Relaxed crystal structures

LaZn3As3 (Pnma), relaxed in r2SCAN+rVV10:
{"group": "Pnma", "cell": {"a": 12.551, "b": 4.088, "c": 11.487}, "sites": [["La", "4c", 0.1626, 0.25, 0.0595], ["Zn", "4c", 0.0504, 0.25, 0.7653], ["Zn", "4c", 0.2218, 0.25, 0.3484], ["Zn", "4c", 0.4342, 0.25, 0.9642], ["As", "4c", 0.1384, 0.25, 0.5666], ["As", "4c", 0.3532, 0.25, 0.7631], ["As", "4c", 0.4151, 0.25, 0.3818]]}

Sr2Zn2As3 (C2/m), relaxed in r2SCAN+rVV10:
{"group": "C2/m", "cell": {"a": 16.194, "b": 4.262, "c": 11.911, "beta": 126.38}, "sites": [["Sr", "4i", 0.1069, 0, 0.4503], ["Sr", "4i", 0.2338, 0, 0.837], ["Zn", "4i", 0.088, 0, 0.1494], ["Zn", "4i", 0.4614, 0, 0.1873], ["As", "4i", 0.1092, 0, 0.9563], ["As", "4i", 0.3494, 0, 0.7051], ["As", "4i", 0.4246, 0, 0.3749]]}
